Relaxed structures from a DFT study of W at the (20-21)[1-210] symmetric tilt grain boundary in hcp Ru

They can include metastable forms and reference structures, such as a clean host or a free molecule. Learned potentials proposed many of the starting structures, and made any amorphous part.

A periodic cell (Ru131W), relaxed in r2SCAN with the first 18 atoms held:
132
Lattice="8.1123 0 0 -4.0562 8.8405 0 0 0 25.0707" pbc="T T T"
Ru 1.352 1.648 0
Ru 4.056 1.648 0
Ru 6.76 1.648 0
Ru -1.352 8.221 0
Ru 1.352 8.221 0
Ru 4.056 8.221 0
Ru -1.352 4.112 1.175
Ru 1.352 4.112 1.175
Ru 4.056 4.112 1.175
Ru -2.704 6.351 1.331
Ru 0 6.351 1.331
Ru 2.704 6.351 1.331
Ru -2.704 6.351 23.74
Ru 0 6.351 23.74
Ru 2.704 6.351 23.74
Ru -1.352 4.112 23.895
Ru 1.352 4.112 23.895
Ru 4.056 4.112 23.895
Ru 1.349 0.003 2.204
Ru 4.054 0.003 2.204
Ru 6.756 0.003 2.204
Ru -0.001 2.246 2.363
Ru 2.704 2.246 2.363
Ru 5.408 2.25 2.374
Ru -0.003 4.713 3.387
Ru 2.703 4.713 3.386
Ru 5.407 4.714 3.385
Ru -1.354 6.994 3.517
Ru 1.351 6.992 3.519
Ru 4.056 6.994 3.518
Ru -0.003 0.613 4.478
Ru 2.7 0.613 4.478
Ru 5.405 0.609 4.48
Ru 1.351 2.864 4.66
Ru 4.06 2.859 4.652
Ru 6.756 2.859 4.652
Ru -1.359 5.351 5.616
Ru 1.347 5.353 5.616
Ru 4.053 5.351 5.616
Ru -2.704 7.612 5.803
Ru 0.003 7.614 5.796
Ru 2.701 7.614 5.795
Ru 1.348 1.228 6.728
Ru 4.052 1.224 6.732
Ru 6.755 1.224 6.733
Ru 0.005 3.483 6.904
Ru 2.699 3.482 6.904
Ru 5.408 3.483 6.923
Ru -2.708 5.977 7.874
Ru -0.005 5.978 7.87
Ru 2.702 5.978 7.871
Ru -1.357 8.224 8.053
Ru 1.351 8.211 8.064
Ru 4.06 8.225 8.052
Ru -0.012 1.832 9.012
Ru 2.709 1.832 9.012
Ru 5.404 1.839 9.023
Ru -1.364 4.121 9.152
W 1.35 4.112 9.152
Ru 4.063 4.121 9.152
Ru -1.355 6.589 10.168
Ru 1.348 6.597 10.185
Ru 4.052 6.589 10.168
Ru 1.351 0.004 10.33
Ru -0.006 8.833 10.342
Ru 2.708 8.833 10.342
Ru 1.346 2.484 11.217
Ru 4.046 2.489 11.209
Ru 6.758 2.489 11.209
Ru -0.018 4.732 11.37
Ru 2.716 4.732 11.37
Ru 5.406 4.731 11.361
Ru -0.004 0.608 12.544
Ru 2.704 0.609 12.544
Ru 5.406 0.62 12.539
Ru -2.709 7.182 12.541
Ru -0.006 7.193 12.545
Ru 2.701 7.193 12.545
Ru 0.001 4.722 13.726
Ru 2.702 4.722 13.726
Ru 5.407 4.723 13.721
Ru 1.349 2.481 13.873
Ru 4.051 2.483 13.871
Ru 6.759 2.482 13.871
Ru -2.704 8.833 14.746
Ru 0 8.834 14.748
Ru 2.703 8.834 14.748
Ru -1.354 6.589 14.909
Ru 1.351 6.593 14.908
Ru 4.055 6.589 14.909
Ru -1.355 4.122 15.931
Ru 1.351 4.127 15.923
Ru 4.057 4.122 15.932
Ru -0.002 1.843 16.06
Ru 2.703 1.842 16.06
Ru 5.407 1.843 16.058
Ru -1.353 8.224 17.023
Ru 1.351 8.224 17.022
Ru 4.056 8.224 17.023
Ru -2.706 5.975 17.201
Ru -0.002 5.973 17.201
Ru 2.702 5.973 17.201
Ru 0.001 3.485 18.158
Ru 2.704 3.485 18.158
Ru 5.409 3.485 18.157
Ru 1.349 1.226 18.344
Ru 4.053 1.226 18.344
Ru 6.758 1.226 18.344
Ru -2.703 7.609 19.271
Ru 0.001 7.608 19.27
Ru 2.705 7.609 19.27
Ru -1.355 5.349 19.457
Ru 1.35 5.349 19.457
Ru 4.053 5.349 19.457
Ru 1.352 2.861 20.413
Ru 4.056 2.861 20.413
Ru 6.761 2.861 20.413
Ru -0.001 0.611 20.592
Ru 2.703 0.611 20.592
Ru 5.407 0.611 20.591
Ru -1.353 6.992 21.554
Ru 1.351 6.993 21.554
Ru 4.055 6.992 21.554
Ru -0.001 4.712 21.684
Ru 2.703 4.712 21.684
Ru 5.407 4.712 21.683
Ru -0.001 2.246 22.706
Ru 2.704 2.246 22.706
Ru 5.407 2.246 22.706
Ru 1.35 0.002 22.867
Ru 4.054 0.002 22.867
Ru 6.758 0.002 22.867

A slab (Ru131W), relaxed in r2SCAN with the first 18 atoms held:
132
Lattice="8.1123 0 0 -4.0562 8.8405 0 0 0 36.81" pbc="T T F"
Ru -2.703 6.355 17.641
Ru 0.001 6.355 17.641
Ru 2.705 6.355 17.641
Ru -1.351 4.115 17.792
Ru 1.353 4.115 17.792
Ru 4.057 4.115 17.792
Ru 1.353 1.653 18.969
Ru 4.057 1.653 18.969
Ru 6.761 1.653 18.969
Ru -1.351 8.226 18.97
Ru 1.353 8.226 18.97
Ru 4.057 8.226 18.97
Ru -1.351 4.113 20.148
Ru 1.353 4.113 20.148
Ru 4.057 4.113 20.148
Ru -2.703 6.352 20.296
Ru 0.001 6.352 20.296
Ru 2.705 6.352 20.296
Ru 0.001 0.589 6.502
Ru 2.705 0.59 6.502
Ru 5.409 0.59 6.502
Ru -2.705 7.217 6.694
Ru -0.001 7.217 6.694
Ru 2.703 7.217 6.694
Ru 0.003 4.708 7.568
Ru 2.707 4.708 7.568
Ru 5.411 4.708 7.569
Ru 1.356 2.486 7.722
Ru 4.06 2.486 7.722
Ru 6.764 2.486 7.722
Ru -2.704 8.819 8.64
Ru 0.001 8.819 8.64
Ru 2.705 8.819 8.64
Ru -1.353 6.578 8.838
Ru 1.351 6.578 8.838
Ru 4.055 6.578 8.838
Ru -1.351 4.129 9.763
Ru 1.353 4.129 9.763
Ru 4.057 4.129 9.763
Ru 0.001 1.859 9.947
Ru 2.705 1.859 9.947
Ru 5.409 1.859 9.947
Ru -1.351 8.221 10.925
Ru 1.353 8.221 10.925
Ru 4.057 8.221 10.925
Ru -2.704 5.956 11.106
Ru 0.001 5.956 11.106
Ru 2.705 5.956 11.106
Ru 0.002 3.484 12.049
Ru 2.706 3.484 12.049
Ru 5.41 3.484 12.049
Ru 1.351 1.23 12.228
Ru 4.056 1.23 12.228
Ru 6.76 1.23 12.228
Ru -2.703 7.609 13.177
Ru 0.001 7.609 13.176
Ru 2.705 7.609 13.177
Ru -1.354 5.348 13.356
Ru 1.35 5.348 13.357
Ru 4.054 5.348 13.356
Ru 1.353 2.863 14.298
Ru 4.057 2.863 14.298
Ru 6.761 2.863 14.298
Ru 0 0.613 14.487
Ru 2.704 0.613 14.487
Ru 5.408 0.613 14.487
Ru -1.352 6.995 15.449
Ru 1.352 6.995 15.449
Ru 4.056 6.995 15.449
Ru 0.001 4.712 15.584
Ru 2.705 4.712 15.584
Ru 5.409 4.712 15.584
Ru 0 2.249 16.599
Ru 2.705 2.249 16.598
Ru 5.409 2.249 16.599
Ru 1.351 0.006 16.762
Ru 4.055 0.006 16.762
Ru 6.759 0.006 16.762
Ru 1.351 0.005 21.171
Ru 4.056 0.004 21.172
Ru 6.758 0.004 21.172
Ru -0.001 2.248 21.34
Ru 2.705 2.249 21.34
Ru 5.408 2.251 21.348
Ru 0 4.718 22.357
Ru 2.705 4.718 22.357
Ru 5.409 4.718 22.355
Ru -1.352 6.997 22.491
Ru 1.352 6.996 22.492
Ru 4.057 6.997 22.491
Ru 5.407 0.609 23.45
Ru 0 0.612 23.45
Ru 2.702 0.612 23.45
Ru 1.353 2.864 23.627
Ru 4.06 2.862 23.625
Ru 6.758 2.862 23.625
Ru -1.354 5.35 24.589
Ru 1.35 5.348 24.59
Ru 4.055 5.35 24.589
Ru -2.703 7.606 24.767
Ru 0.003 7.608 24.762
Ru 2.703 7.609 24.762
Ru 1.352 1.233 25.694
Ru 4.059 1.224 25.701
Ru 6.756 1.224 25.7
Ru 0.001 3.489 25.873
Ru 2.703 3.49 25.873
Ru 5.408 3.489 25.887
Ru -2.704 5.973 26.87
Ru -0.006 5.973 26.87
Ru 2.709 5.973 26.87
Ru -1.356 8.239 27.044
Ru 4.061 8.24 27.044
Ru 1.352 8.22 27.053
Ru -0.005 1.847 27.97
Ru 2.707 1.847 27.97
Ru 5.407 1.84 27.965
Ru -1.353 4.09 28.187
W 1.352 4.085 28.211
Ru 4.057 4.09 28.187
Ru -1.351 6.597 29.093
Ru 1.356 6.602 29.12
Ru 4.063 6.596 29.093
Ru -2.702 8.823 29.24
Ru 0 8.814 29.243
Ru 2.707 8.814 29.243
Ru 1.351 2.452 30.149
Ru 4.06 2.479 30.118
Ru 6.753 2.478 30.119
Ru -0.017 4.697 30.331
Ru 2.722 4.699 30.332
Ru 5.409 4.699 30.312

A slab (Ru131W), relaxed in r2SCAN with the first 18 atoms held:
132
Lattice="8.1123 0 0 -4.0562 8.8405 0 0 0 36.81" pbc="T T F"
Ru -2.703 6.355 17.641
Ru 0.001 6.355 17.641
Ru 2.705 6.355 17.641
Ru -1.351 4.115 17.792
Ru 1.353 4.115 17.792
Ru 4.057 4.115 17.792
Ru 1.353 1.653 18.969
Ru 4.057 1.653 18.969
Ru 6.761 1.653 18.969
Ru -1.351 8.226 18.97
Ru 1.353 8.226 18.97
Ru 4.057 8.226 18.97
Ru -1.351 4.113 20.148
Ru 1.353 4.113 20.148
Ru 4.057 4.113 20.148
Ru -2.703 6.352 20.296
Ru 0.001 6.352 20.296
Ru 2.705 6.352 20.296
Ru 0.002 0.587 6.502
Ru 2.706 0.588 6.502
Ru 5.41 0.588 6.502
Ru -2.705 7.215 6.694
Ru -0.001 7.215 6.694
Ru 2.704 7.215 6.694
Ru 0.003 4.706 7.569
Ru 2.708 4.706 7.569
Ru 5.412 4.706 7.569
Ru 1.357 2.485 7.721
Ru 4.061 2.484 7.721
Ru 6.765 2.485 7.722
Ru -2.703 8.817 8.64
Ru 0.001 8.817 8.64
Ru 2.705 8.818 8.64
Ru -1.353 6.577 8.838
Ru 1.352 6.577 8.838
Ru 4.056 6.577 8.838
Ru -1.351 4.128 9.763
Ru 1.354 4.128 9.763
Ru 4.058 4.128 9.763
Ru 0.001 1.858 9.946
Ru 2.705 1.858 9.946
Ru 5.409 1.858 9.946
Ru -1.35 8.22 10.924
Ru 1.354 8.22 10.924
Ru 4.058 8.22 10.924
Ru -2.703 5.955 11.106
Ru 0.001 5.955 11.106
Ru 2.705 5.955 11.106
Ru 0.002 3.483 12.049
Ru 2.706 3.483 12.049
Ru 5.41 3.483 12.049
Ru 1.352 1.229 12.228
Ru 4.056 1.229 12.228
Ru 6.76 1.229 12.228
Ru -2.703 7.608 13.176
Ru 0.002 7.608 13.176
Ru 2.706 7.608 13.176
Ru -1.353 5.347 13.356
Ru 1.351 5.347 13.356
Ru 4.055 5.347 13.356
Ru 1.353 2.863 14.298
Ru 4.058 2.863 14.298
Ru 6.762 2.863 14.298
Ru 0 0.613 14.487
Ru 2.704 0.613 14.487
Ru 5.409 0.613 14.487
Ru -1.352 6.995 15.449
Ru 1.352 6.995 15.449
Ru 4.056 6.995 15.449
Ru 0.001 4.712 15.584
Ru 2.705 4.712 15.584
Ru 5.409 4.712 15.584
Ru 0.001 2.249 16.598
Ru 2.705 2.249 16.598
Ru 5.409 2.249 16.598
Ru 1.351 0.006 16.762
Ru 4.055 0.006 16.763
Ru 6.759 0.006 16.762
Ru 1.352 0.004 21.17
Ru 4.055 0.007 21.176
Ru 6.759 0.004 21.17
Ru 0 2.25 21.345
Ru 2.705 2.25 21.34
Ru 5.408 2.25 21.34
Ru 0.001 4.719 22.357
Ru 2.704 4.716 22.357
Ru 5.409 4.716 22.356
Ru -1.351 6.996 22.489
Ru 1.352 6.996 22.489
Ru 4.057 6.995 22.494
Ru 2.703 0.61 23.446
Ru 5.408 0.61 23.446
Ru -0.001 0.612 23.453
Ru 1.352 2.864 23.629
Ru 4.057 2.861 23.629
Ru 6.762 2.864 23.629
Ru 4.055 5.348 24.59
Ru -1.359 5.355 24.585
Ru 1.356 5.356 24.585
Ru -2.703 7.603 24.77
Ru 0.001 7.603 24.77
Ru 2.705 7.603 24.77
Ru 1.364 1.225 25.696
Ru 4.055 1.225 25.702
Ru 6.747 1.224 25.696
Ru 0 3.493 25.881
Ru 2.702 3.49 25.882
Ru 5.41 3.491 25.882
Ru -2.699 5.966 26.859
Ru 0 5.963 26.872
Ru 2.698 5.965 26.86
Ru 4.056 8.23 27.042
Ru -1.352 8.24 27.051
Ru 1.353 8.241 27.051
W -0.002 1.839 27.988
Ru 2.711 1.854 27.967
Ru 5.399 1.854 27.967
Ru -1.357 4.107 28.182
Ru 1.356 4.108 28.183
Ru 4.055 4.1 28.177
Ru -1.344 6.602 29.087
Ru 1.349 6.602 29.087
Ru 4.058 6.616 29.091
Ru 0.002 8.825 29.248
Ru -2.695 8.824 29.268
Ru 2.699 8.823 29.268
Ru 1.345 2.493 30.142
Ru 4.054 2.488 30.114
Ru 6.762 2.493 30.141
Ru 0 4.691 30.316
Ru 2.712 4.733 30.312
Ru 5.398 4.735 30.311

A slab (Ru131W), relaxed in r2SCAN with the first 18 atoms held:
132
Lattice="8.1123 0 0 -4.0562 8.8405 0 0 0 36.81" pbc="T T F"
Ru -2.703 6.355 17.641
Ru 0.001 6.355 17.641
Ru 2.705 6.355 17.641
Ru -1.351 4.115 17.792
Ru 1.353 4.115 17.792
Ru 4.057 4.115 17.792
Ru 1.353 1.653 18.969
Ru 4.057 1.653 18.969
Ru 6.761 1.653 18.969
Ru -1.351 8.226 18.97
Ru 1.353 8.226 18.97
Ru 4.057 8.226 18.97
Ru -1.351 4.113 20.148
Ru 1.353 4.113 20.148
Ru 4.057 4.113 20.148
Ru -2.703 6.352 20.296
Ru 0.001 6.352 20.296
Ru 2.705 6.352 20.296
Ru 0.001 0.594 6.503
Ru 2.705 0.594 6.503
Ru 5.409 0.594 6.503
Ru -2.706 7.222 6.695
Ru -0.001 7.222 6.695
Ru 2.703 7.222 6.695
Ru 0.003 4.713 7.569
Ru 2.707 4.712 7.569
Ru 5.411 4.713 7.569
Ru 1.356 2.491 7.722
Ru 4.06 2.491 7.722
Ru 6.764 2.491 7.722
Ru -2.704 8.824 8.641
Ru 0 8.824 8.641
Ru 2.705 8.824 8.641
Ru -1.353 6.583 8.839
Ru 1.351 6.583 8.839
Ru 4.055 6.583 8.839
Ru -1.351 4.134 9.764
Ru 1.353 4.134 9.764
Ru 4.057 4.134 9.764
Ru 0 1.864 9.947
Ru 2.704 1.864 9.947
Ru 5.409 1.864 9.947
Ru -1.351 8.225 10.925
Ru 1.353 8.225 10.925
Ru 4.057 8.225 10.925
Ru -2.704 5.96 11.106
Ru 0 5.96 11.106
Ru 2.705 5.96 11.106
Ru 0.002 3.488 12.049
Ru 2.706 3.488 12.049
Ru 5.41 3.488 12.049
Ru 1.351 1.234 12.228
Ru 4.055 1.234 12.228
Ru 6.76 1.234 12.228
Ru -2.703 7.612 13.177
Ru 0.001 7.612 13.177
Ru 2.705 7.612 13.177
Ru -1.354 5.351 13.356
Ru 1.35 5.351 13.357
Ru 4.054 5.351 13.356
Ru 1.353 2.866 14.298
Ru 4.057 2.866 14.298
Ru 6.761 2.866 14.298
Ru 0 0.616 14.487
Ru 2.704 0.616 14.487
Ru 5.408 0.616 14.487
Ru -1.352 6.997 15.449
Ru 1.352 6.997 15.449
Ru 4.056 6.997 15.449
Ru 0.001 4.714 15.583
Ru 2.705 4.714 15.583
Ru 5.409 4.714 15.585
Ru 0.001 2.25 16.598
Ru 2.704 2.25 16.599
Ru 5.409 2.25 16.599
Ru 1.351 0.007 16.762
Ru 4.055 0.007 16.763
Ru 6.759 0.007 16.762
Ru 1.351 0.004 21.171
Ru 4.056 0.004 21.172
Ru 6.759 0.005 21.172
Ru 0 2.25 21.343
Ru 2.704 2.249 21.343
Ru 5.408 2.251 21.346
Ru -0.001 4.717 22.355
Ru 2.706 4.717 22.355
Ru 5.409 4.722 22.362
Ru -1.352 7 22.489
Ru 1.352 6.998 22.494
Ru 4.056 7 22.489
Ru -0.001 0.611 23.453
Ru 2.703 0.611 23.453
Ru 5.407 0.615 23.454
Ru 1.353 2.864 23.63
Ru 4.057 2.862 23.623
Ru 6.761 2.862 23.623
Ru -1.357 5.347 24.578
Ru 4.059 5.347 24.578
Ru 1.351 5.35 24.589
Ru -2.703 7.605 24.767
Ru 0.001 7.606 24.769
Ru 2.705 7.606 24.769
Ru 1.352 1.225 25.702
Ru 4.052 1.239 25.698
Ru 6.763 1.239 25.697
Ru 0.001 3.493 25.884
Ru 2.704 3.494 25.884
Ru 5.408 3.494 25.885
Ru -2.705 5.966 26.865
Ru -0.014 5.967 26.86
Ru 2.718 5.967 26.86
Ru -1.347 8.234 27.05
Ru 1.352 8.229 27.051
Ru 4.052 8.234 27.051
Ru 5.406 1.847 27.974
Ru -0.004 1.858 27.962
Ru 2.705 1.858 27.962
Ru -1.357 4.1 28.175
Ru 1.352 4.1 28.179
Ru 4.06 4.099 28.174
Ru -1.349 6.607 29.105
W 1.356 6.589 29.095
Ru 4.058 6.606 29.105
Ru -2.704 8.829 29.236
Ru 4.046 0.005 29.252
Ru 6.772 0.006 29.25
Ru 1.351 2.489 30.115
Ru 4.056 2.491 30.122
Ru 6.757 2.491 30.122
Ru -0.007 4.701 30.334
Ru 2.709 4.702 30.334
Ru 5.409 4.696 30.314

A slab (Ru131W), relaxed in r2SCAN with the first 18 atoms held:
132
Lattice="8.1123 0 0 -4.0562 8.8405 0 0 0 36.81" pbc="T T F"
Ru -2.703 6.355 17.641
Ru 0.001 6.355 17.641
Ru 2.705 6.355 17.641
Ru -1.351 4.115 17.792
Ru 1.353 4.115 17.792
Ru 4.057 4.115 17.792
Ru 1.353 1.653 18.969
Ru 4.057 1.653 18.969
Ru 6.761 1.653 18.969
Ru -1.351 8.226 18.97
Ru 1.353 8.226 18.97
Ru 4.057 8.226 18.97
Ru -1.351 4.113 20.148
Ru 1.353 4.113 20.148
Ru 4.057 4.113 20.148
Ru -2.703 6.352 20.296
Ru 0.001 6.352 20.296
Ru 2.705 6.352 20.296
Ru 0.001 0.596 6.501
Ru 2.702 0.608 6.487
Ru 5.413 0.608 6.487
Ru -2.688 7.211 6.675
W 0.002 7.208 6.684
Ru 2.688 7.212 6.675
Ru 0.001 4.723 7.563
Ru 2.702 4.715 7.558
Ru 5.413 4.713 7.558
Ru 1.353 2.496 7.725
Ru 4.059 2.481 7.72
Ru 6.767 2.496 7.725
Ru -2.705 8.818 8.626
Ru 0 8.811 8.638
Ru 2.708 8.818 8.627
Ru -1.364 6.584 8.848
Ru 1.363 6.585 8.849
Ru 4.056 6.569 8.836
Ru -1.354 4.128 9.765
Ru 1.355 4.128 9.766
Ru 4.056 4.122 9.761
Ru 0.001 1.857 9.94
Ru 2.698 1.876 9.949
Ru 5.416 1.876 9.949
Ru -1.352 8.228 10.923
Ru 1.353 8.228 10.923
Ru 4.057 8.225 10.922
Ru -2.708 5.96 11.112
Ru 0 5.959 11.104
Ru 2.709 5.96 11.112
Ru 0.002 3.489 12.048
Ru 2.704 3.489 12.052
Ru 5.412 3.488 12.052
Ru 1.351 1.234 12.228
Ru 4.055 1.237 12.228
Ru 6.76 1.234 12.227
Ru -2.704 7.615 13.178
Ru 0.001 7.615 13.173
Ru 2.706 7.615 13.179
Ru -1.355 5.353 13.358
Ru 1.351 5.353 13.358
Ru 4.054 5.354 13.351
Ru 1.353 2.867 14.298
Ru 4.057 2.868 14.297
Ru 6.762 2.867 14.298
Ru 0 0.616 14.487
Ru 2.704 0.616 14.486
Ru 5.408 0.616 14.486
Ru -1.352 6.998 15.449
Ru 1.352 6.998 15.45
Ru 4.056 6.997 15.447
Ru 0.001 4.714 15.585
Ru 2.703 4.714 15.585
Ru 5.411 4.714 15.585
Ru 0 2.25 16.599
Ru 2.704 2.251 16.599
Ru 5.409 2.251 16.599
Ru 1.351 0.008 16.763
Ru 4.055 0.008 16.763
Ru 6.759 0.008 16.763
Ru 1.351 0.005 21.171
Ru 4.055 0.005 21.171
Ru 6.759 0.005 21.171
Ru 0 2.25 21.343
Ru 2.704 2.25 21.343
Ru 5.408 2.25 21.343
Ru 0.001 4.718 22.356
Ru 2.705 4.718 22.356
Ru 5.409 4.718 22.356
Ru -1.352 6.998 22.491
Ru 1.352 6.998 22.491
Ru 4.056 6.998 22.491
Ru 0 0.612 23.451
Ru 2.704 0.612 23.451
Ru 5.408 0.612 23.451
Ru 1.353 2.865 23.625
Ru 4.057 2.865 23.625
Ru 6.761 2.864 23.625
Ru -1.353 5.351 24.586
Ru 1.351 5.351 24.586
Ru 4.055 5.351 24.586
Ru -2.703 7.605 24.767
Ru 0.001 7.605 24.767
Ru 2.706 7.605 24.767
Ru 1.352 1.231 25.695
Ru 4.056 1.231 25.695
Ru 6.76 1.231 25.695
Ru 0 3.495 25.88
Ru 2.704 3.495 25.88
Ru 5.409 3.495 25.88
Ru -2.704 5.972 26.866
Ru 0 5.972 26.866
Ru 2.704 5.972 26.866
Ru -1.351 8.244 27.045
Ru 1.353 8.244 27.045
Ru 4.057 8.244 27.045
Ru -0.001 1.856 27.967
Ru 2.703 1.856 27.967
Ru 5.407 1.856 27.967
Ru -1.352 4.096 28.168
Ru 1.352 4.096 28.168
Ru 4.056 4.096 28.168
Ru -1.348 6.604 29.09
Ru 1.356 6.604 29.09
Ru 4.06 6.604 29.09
Ru -2.702 8.825 29.238
Ru 0.002 8.825 29.238
Ru 2.707 8.825 29.238
Ru 1.351 2.49 30.112
Ru 4.054 2.49 30.112
Ru 6.759 2.49 30.112
Ru 0 4.704 30.304
Ru 2.704 4.704 30.304
Ru 5.409 4.704 30.304
